Relaxed structures from a DFT study of SiCl4 adsorbed on hydroxylated wurtzite ZnO(10-10), with 3.0 terminal OH, 3.0 bridging OH and 3.0 H2O per nm²

They can include metastable forms and reference structures, such as a clean host or a free molecule. Learned potentials proposed many of the starting structures, and made any amorphous part.

A slab (Cl4H32O80SiZn64), relaxed in r2SCAN+rVV10 with the first 88 atoms held:
181
Lattice="12.9027 0 0 0 10.3924 0 0 0 35" pbc="T T F"
H 1.854 4.167 5.003
H 8.318 4.17 5.008
H 1.847 9.373 5
H 8.319 9.37 5.009
H 6.069 4.037 5.57
H 12.515 4.037 5.569
H 6.075 9.238 5.571
H 12.517 9.236 5.568
O 1.286 4.003 5.761
O 5.088 4.026 5.765
O 7.744 4.007 5.762
O 11.533 4.026 5.764
O 1.282 9.206 5.76
O 5.092 9.226 5.764
O 7.747 9.205 5.763
O 11.533 9.224 5.76
H 4.942 3.122 6.176
H 11.389 3.121 6.174
H 4.946 8.321 6.171
H 11.388 8.32 6.169
H 1.544 2.453 6.562
H 7.999 2.456 6.565
H 1.546 7.647 6.561
H 8.002 7.651 6.565
O 4.84 1.925 7.349
O 11.291 1.925 7.347
Zn 1.596 5.087 7.326
Zn 8.048 5.091 7.327
O 4.841 7.121 7.347
O 11.292 7.121 7.347
Zn 1.595 10.286 7.326
Zn 8.048 10.287 7.33
Zn 4.858 0.016 7.388
Zn 11.307 0.016 7.384
O 1.598 1.899 7.387
O 8.049 1.902 7.389
Zn 4.857 5.213 7.388
Zn 11.308 5.212 7.388
O 1.599 7.095 7.386
O 8.051 7.097 7.39
Zn 3.285 2.573 8.286
Zn 6.37 2.577 8.334
Zn 9.738 2.574 8.288
Zn 12.822 2.575 8.333
O 3.223 4.545 8.29
O 9.675 4.546 8.292
Zn 3.287 7.769 8.285
Zn 6.372 7.772 8.333
Zn 9.739 7.77 8.288
Zn 12.823 7.772 8.332
O 3.223 9.742 8.289
O 9.676 9.742 8.292
O 0.008 4.541 8.365
O 6.46 4.542 8.366
O 0.007 9.737 8.365
O 6.46 9.737 8.367
O 3.217 1.942 10.145
O 9.669 1.943 10.146
O 3.217 7.139 10.144
O 9.669 7.139 10.147
O 0 1.941 10.18
O 6.451 1.942 10.181
Zn 0.002 5.164 10.217
Zn 3.221 5.161 10.169
Zn 6.453 5.164 10.218
Zn 9.673 5.161 10.171
O 0 7.138 10.18
O 6.451 7.138 10.181
Zn 0.001 10.359 10.217
Zn 3.221 10.357 10.169
Zn 6.452 10.36 10.218
Zn 9.673 10.357 10.171
Zn 1.617 2.58 11.08
Zn 4.825 2.575 11.082
Zn 8.068 2.58 11.08
Zn 11.278 2.576 11.082
O 1.624 4.546 11.136
O 4.824 4.545 11.131
O 8.075 4.546 11.136
O 11.277 4.545 11.132
Zn 1.617 7.777 11.079
Zn 4.826 7.771 11.081
Zn 8.068 7.777 11.08
Zn 11.279 7.772 11.082
O 1.623 9.742 11.136
O 4.824 9.74 11.131
O 8.075 9.743 11.136
O 11.276 9.74 11.132
O 1.593 1.963 12.952
O 4.837 1.958 12.953
O 8.053 1.964 12.954
O 11.292 1.965 12.957
Zn 1.597 5.192 12.983
Zn 4.838 5.183 12.98
Zn 8.067 5.194 12.988
Zn 11.286 5.185 12.988
O 1.605 7.161 12.952
O 4.845 7.154 12.957
O 8.058 7.162 12.957
O 11.297 7.157 12.961
Zn 1.61 10.387 12.988
Zn 4.835 10.379 12.981
Zn 8.063 10.384 12.992
Zn 11.297 10.383 12.982
Zn 3.214 2.574 13.882
Zn 6.444 2.579 13.905
Zn 9.67 2.599 13.874
Zn 12.898 2.579 13.921
O 3.214 4.547 13.881
O 6.457 4.557 13.916
O 9.67 4.574 13.933
O 12.899 4.558 13.929
Zn 0.005 7.782 13.913
Zn 3.223 7.782 13.883
Zn 6.451 7.775 13.914
Zn 9.676 7.775 13.892
O 6.447 9.749 13.911
O 9.681 9.746 13.893
O 0.005 9.759 13.929
O 3.22 9.753 13.907
Zn 9.777 0.018 15.729
O 3.205 1.95 15.728
O 9.675 1.983 15.72
Zn 3.266 5.192 15.713
O 3.231 7.155 15.731
Zn 12.848 0.001 15.789
O 6.42 1.967 15.779
O 12.893 1.975 15.801
Zn 6.382 5.18 15.767
Zn 9.745 5.193 15.793
Zn 12.835 5.188 15.785
O 6.473 7.147 15.795
O 0.016 7.159 15.785
O 9.669 7.155 15.757
Zn 3.3 10.377 15.759
Zn 6.355 10.386 15.768
O 8.072 9.767 16.595
Zn 8.056 2.451 16.744
Zn 4.806 2.626 16.72
Zn 11.265 2.641 16.726
O 1.615 4.513 16.69
O 4.81 4.537 16.679
O 8.057 4.483 16.698
Zn 4.841 7.804 16.729
Zn 8.078 7.774 16.73
Zn 11.291 7.844 16.692
O 1.619 9.703 16.701
O 4.831 9.711 16.735
O 11.293 9.746 16.724
Zn 1.621 2.507 16.769
O 11.289 4.556 16.763
Zn 1.637 7.696 16.773
H 1.682 5.079 17.509
H 1.669 10.26 17.524
H 8.125 10.284 17.45
H 7.995 4.808 17.612
H 4.698 5.62 17.757
H 4.732 0.53 17.926
H 11.183 0.547 17.924
H 11.287 5.717 17.892
O 1.923 1.416 18.327
O 4.577 1.435 18.323
O 8.378 1.358 18.286
O 11.023 1.448 18.33
O 4.641 6.502 18.286
O 1.97 6.595 18.32
O 11.301 6.636 18.322
H 3.595 1.442 18.521
H 10.036 1.442 18.515
H 3.675 6.558 18.533
H 10.439 6.736 18.77
Cl 8.244 7.273 18.891
H 7.814 1.465 19.059
H 1.36 1.578 19.088
H 1.38 6.733 19.065
H 6.136 5.42 19.232
O 6.564 4.548 19.304
Cl 9.428 4.089 20.094
Si 7.457 4.207 20.603
Cl 6.904 2.361 21.253
Cl 7.203 5.551 22.089

A slab (Cl4H32O80SiZn64), relaxed in r2SCAN+rVV10 with the first 88 atoms held:
181
Lattice="12.9027 0 0 0 10.3924 0 0 0 35" pbc="T T F"
H 1.854 4.167 5.003
H 8.318 4.17 5.008
H 1.847 9.373 5
H 8.319 9.37 5.009
H 6.069 4.037 5.57
H 12.515 4.037 5.569
H 6.075 9.238 5.571
H 12.517 9.236 5.568
O 1.286 4.003 5.761
O 5.088 4.026 5.765
O 7.744 4.007 5.762
O 11.533 4.026 5.764
O 1.282 9.206 5.76
O 5.092 9.226 5.764
O 7.747 9.205 5.763
O 11.533 9.224 5.76
H 4.942 3.122 6.176
H 11.389 3.121 6.174
H 4.946 8.321 6.171
H 11.388 8.32 6.169
H 1.544 2.453 6.562
H 7.999 2.456 6.565
H 1.546 7.647 6.561
H 8.002 7.651 6.565
O 4.84 1.925 7.349
O 11.291 1.925 7.347
Zn 1.596 5.087 7.326
Zn 8.048 5.091 7.327
O 4.841 7.121 7.347
O 11.292 7.121 7.347
Zn 1.595 10.286 7.326
Zn 8.048 10.287 7.33
Zn 4.858 0.016 7.388
Zn 11.307 0.016 7.384
O 1.598 1.899 7.387
O 8.049 1.902 7.389
Zn 4.857 5.213 7.388
Zn 11.308 5.212 7.388
O 1.599 7.095 7.386
O 8.051 7.097 7.39
Zn 3.285 2.573 8.286
Zn 6.37 2.577 8.334
Zn 9.738 2.574 8.288
Zn 12.822 2.575 8.333
O 3.223 4.545 8.29
O 9.675 4.546 8.292
Zn 3.287 7.769 8.285
Zn 6.372 7.772 8.333
Zn 9.739 7.77 8.288
Zn 12.823 7.772 8.332
O 3.223 9.742 8.289
O 9.676 9.742 8.292
O 0.008 4.541 8.365
O 6.46 4.542 8.366
O 0.007 9.737 8.365
O 6.46 9.737 8.367
O 3.217 1.942 10.145
O 9.669 1.943 10.146
O 3.217 7.139 10.144
O 9.669 7.139 10.147
O 0 1.941 10.18
O 6.451 1.942 10.181
Zn 0.002 5.164 10.217
Zn 3.221 5.161 10.169
Zn 6.453 5.164 10.218
Zn 9.673 5.161 10.171
O 0 7.138 10.18
O 6.451 7.138 10.181
Zn 0.001 10.359 10.217
Zn 3.221 10.357 10.169
Zn 6.452 10.36 10.218
Zn 9.673 10.357 10.171
Zn 1.617 2.58 11.08
Zn 4.825 2.575 11.082
Zn 8.068 2.58 11.08
Zn 11.278 2.576 11.082
O 1.624 4.546 11.136
O 4.824 4.545 11.131
O 8.075 4.546 11.136
O 11.277 4.545 11.132
Zn 1.617 7.777 11.079
Zn 4.826 7.771 11.081
Zn 8.068 7.777 11.08
Zn 11.279 7.772 11.082
O 1.623 9.742 11.136
O 4.824 9.74 11.131
O 8.075 9.743 11.136
O 11.276 9.74 11.132
O 1.604 1.963 12.95
O 8.065 7.154 12.945
Zn 8.055 0.003 12.982
O 4.838 1.956 12.955
O 8.054 1.972 12.953
O 11.289 1.964 12.959
Zn 1.608 5.191 12.985
Zn 4.842 5.186 12.979
Zn 8.063 5.188 12.988
Zn 11.278 5.197 12.978
O 1.597 7.159 12.964
O 4.824 7.157 12.956
O 11.29 7.164 12.964
Zn 1.625 10.384 12.987
Zn 4.83 10.376 12.988
Zn 11.294 10.38 12.986
Zn 0.004 2.57 13.905
Zn 3.22 2.582 13.889
Zn 6.444 2.567 13.92
Zn 9.666 2.591 13.88
O 6.456 4.543 13.906
O 3.221 4.558 13.894
O 9.679 4.568 13.939
O 12.886 4.552 13.917
Zn 3.213 7.767 13.918
Zn 6.451 7.788 13.88
Zn 9.666 7.79 13.894
Zn 12.897 7.787 13.926
O 3.221 9.739 13.918
O 0.013 9.76 13.913
O 6.453 9.764 13.918
O 9.667 9.759 13.89
Zn 9.726 -0.001 15.735
O 3.208 1.936 15.723
O 9.649 1.982 15.732
Zn 3.321 5.192 15.741
Zn 12.901 5.223 15.734
O 6.457 7.151 15.72
O 0.01 1.97 15.785
O 6.45 1.955 15.795
Zn 6.37 5.189 15.754
Zn 9.643 5.245 15.761
O 3.205 7.155 15.788
O 9.658 7.18 15.754
O 12.875 7.164 15.805
Zn 3.299 10.365 15.773
Zn 6.386 10.373 15.788
Zn 12.88 10.373 15.776
O 1.63 4.487 16.609
Zn 11.277 2.49 16.703
Zn 4.811 2.612 16.703
O 4.836 4.522 16.718
O 8.051 4.514 16.713
O 11.273 4.493 16.697
Zn 4.846 7.812 16.697
O 1.624 9.671 16.726
O 4.843 9.719 16.734
O 8.074 9.701 16.692
O 11.293 9.779 16.661
Zn 1.632 2.502 16.79
Zn 8.055 2.511 16.795
Zn 1.592 7.667 16.843
Zn 8.051 7.696 16.788
Zn 11.258 7.864 16.774
H 1.682 5.04 17.442
H 7.964 5.112 17.522
H 1.665 10.246 17.542
H 8.124 10.257 17.518
H 11.306 4.886 17.593
H 4.741 0.535 17.933
H 11.187 0.471 17.905
H 4.904 5.718 17.907
O 1.935 1.391 18.319
O 4.58 1.44 18.325
O 8.392 1.397 18.323
O 11.052 1.375 18.331
O 1.584 6.442 18.339
O 5.037 6.622 18.32
O 7.675 6.566 18.299
H 3.593 1.44 18.511
H 10.073 1.401 18.542
H 6.016 6.631 18.535
Cl 10.933 6.968 18.778
H 2.318 6.575 18.948
H 0.557 5.342 18.973
H 8.349 6.663 18.983
H 1.404 1.596 19.097
H 7.854 1.554 19.105
O 0.092 4.459 19.126
Cl 10.286 3.84 20.282
Si 12.294 4.109 20.525
Cl 0.149 2.338 21.202
Cl 12.618 5.534 21.926

A slab (Cl4H32O80SiZn64), relaxed in r2SCAN+rVV10 with the first 88 atoms held:
181
Lattice="12.9027 0 0 0 10.3924 0 0 0 35" pbc="T T F"
H 1.854 4.167 5.003
H 8.318 4.17 5.008
H 1.847 9.373 5
H 8.319 9.37 5.009
H 6.069 4.037 5.57
H 12.515 4.037 5.569
H 6.075 9.238 5.571
H 12.517 9.236 5.568
O 1.286 4.003 5.761
O 5.088 4.026 5.765
O 7.744 4.007 5.762
O 11.533 4.026 5.764
O 1.282 9.206 5.76
O 5.092 9.226 5.764
O 7.747 9.205 5.763
O 11.533 9.224 5.76
H 4.942 3.122 6.176
H 11.389 3.121 6.174
H 4.946 8.321 6.171
H 11.388 8.32 6.169
H 1.544 2.453 6.562
H 7.999 2.456 6.565
H 1.546 7.647 6.561
H 8.002 7.651 6.565
O 4.84 1.925 7.349
O 11.291 1.925 7.347
Zn 1.596 5.087 7.326
Zn 8.048 5.091 7.327
O 4.841 7.121 7.347
O 11.292 7.121 7.347
Zn 1.595 10.286 7.326
Zn 8.048 10.287 7.33
Zn 4.858 0.016 7.388
Zn 11.307 0.016 7.384
O 1.598 1.899 7.387
O 8.049 1.902 7.389
Zn 4.857 5.213 7.388
Zn 11.308 5.212 7.388
O 1.599 7.095 7.386
O 8.051 7.097 7.39
Zn 3.285 2.573 8.286
Zn 6.37 2.577 8.334
Zn 9.738 2.574 8.288
Zn 12.822 2.575 8.333
O 3.223 4.545 8.29
O 9.675 4.546 8.292
Zn 3.287 7.769 8.285
Zn 6.372 7.772 8.333
Zn 9.739 7.77 8.288
Zn 12.823 7.772 8.332
O 3.223 9.742 8.289
O 9.676 9.742 8.292
O 0.008 4.541 8.365
O 6.46 4.542 8.366
O 0.007 9.737 8.365
O 6.46 9.737 8.367
O 3.217 1.942 10.145
O 9.669 1.943 10.146
O 3.217 7.139 10.144
O 9.669 7.139 10.147
O 0 1.941 10.18
O 6.451 1.942 10.181
Zn 0.002 5.164 10.217
Zn 3.221 5.161 10.169
Zn 6.453 5.164 10.218
Zn 9.673 5.161 10.171
O 0 7.138 10.18
O 6.451 7.138 10.181
Zn 0.001 10.359 10.217
Zn 3.221 10.357 10.169
Zn 6.452 10.36 10.218
Zn 9.673 10.357 10.171
Zn 1.617 2.58 11.08
Zn 4.825 2.575 11.082
Zn 8.068 2.58 11.08
Zn 11.278 2.576 11.082
O 1.624 4.546 11.136
O 4.824 4.545 11.131
O 8.075 4.546 11.136
O 11.277 4.545 11.132
Zn 1.617 7.777 11.079
Zn 4.826 7.771 11.081
Zn 8.068 7.777 11.08
Zn 11.279 7.772 11.082
O 1.623 9.742 11.136
O 4.824 9.74 11.131
O 8.075 9.743 11.136
O 11.276 9.74 11.132
O 8.056 1.958 12.944
O 1.595 7.159 12.95
Zn 4.842 0 12.978
O 1.619 1.962 12.965
O 4.835 1.968 12.963
O 11.3 1.961 12.956
Zn 1.599 5.188 12.986
Zn 4.831 5.184 12.985
Zn 8.075 5.2 12.982
Zn 11.292 5.18 12.988
O 4.836 7.16 12.959
O 8.049 7.169 12.952
O 11.288 7.153 12.956
Zn 1.607 10.387 12.985
Zn 8.056 10.385 12.988
Zn 11.281 10.382 12.981
Zn 0.006 2.579 13.919
Zn 3.225 2.579 13.926
Zn 6.457 2.605 13.89
Zn 9.671 2.582 13.882
O 3.21 4.548 13.894
O 0.002 4.555 13.929
O 6.46 4.579 13.903
O 9.673 4.555 13.907
Zn 3.208 7.78 13.87
Zn 6.449 7.775 13.911
Zn 9.67 7.778 13.887
Zn 12.894 7.764 13.923
O 12.9 9.742 13.901
O 3.232 9.759 13.917
O 6.44 9.755 13.94
O 9.665 9.751 13.906
Zn 3.21 0.021 15.737
O 6.47 1.99 15.748
O 9.668 1.956 15.723
Zn 3.255 5.185 15.737
O 9.647 7.149 15.73
O 3.187 7.166 15.72
Zn 12.799 10.385 15.748
Zn 6.469 0.054 15.76
O 0.017 1.957 15.788
O 3.251 1.961 15.804
Zn 6.413 5.192 15.765
Zn 9.751 5.183 15.76
Zn 12.836 5.161 15.8
O 12.889 7.134 15.792
O 6.452 7.183 15.795
Zn 9.747 10.387 15.756
O 1.584 9.68 16.631
Zn 11.278 2.616 16.699
O 1.615 4.468 16.713
O 8.069 4.508 16.696
O 11.281 4.523 16.736
O 4.828 4.588 16.651
Zn 4.804 7.683 16.706
Zn 11.261 7.808 16.706
O 4.84 9.689 16.698
O 8.061 9.717 16.711
O 11.28 9.717 16.72
Zn 1.633 2.468 16.84
Zn 8.074 2.502 16.792
Zn 4.865 2.674 16.762
Zn 1.596 7.694 16.787
Zn 8.076 7.716 16.792
H 1.658 5.038 17.533
H 8.11 5.065 17.521
H 1.542 10.24 17.462
H 8.153 10.313 17.521
H 4.803 10.072 17.596
H 11.217 0.523 17.909
H 4.699 5.671 17.909
H 11.173 5.728 17.934
O 1.645 1.254 18.346
O 8.453 1.368 18.299
O 11.087 1.426 18.322
O 1.905 6.556 18.301
O 4.535 6.572 18.327
O 8.36 6.606 18.33
O 11.017 6.635 18.327
H 10.107 1.437 18.536
H 3.542 6.578 18.499
H 10.036 6.641 18.525
Cl 5.217 1.826 18.778
H 0.905 1.388 18.948
H 2.706 0.191 19.013
H 7.781 1.467 18.985
H 1.443 6.772 19.117
H 7.793 6.764 19.09
O 3.187 9.713 19.175
Cl 5.955 9.03 20.106
Si 3.982 9.396 20.53
Cl 3.234 7.695 21.362
Cl 3.849 0.492 21.894
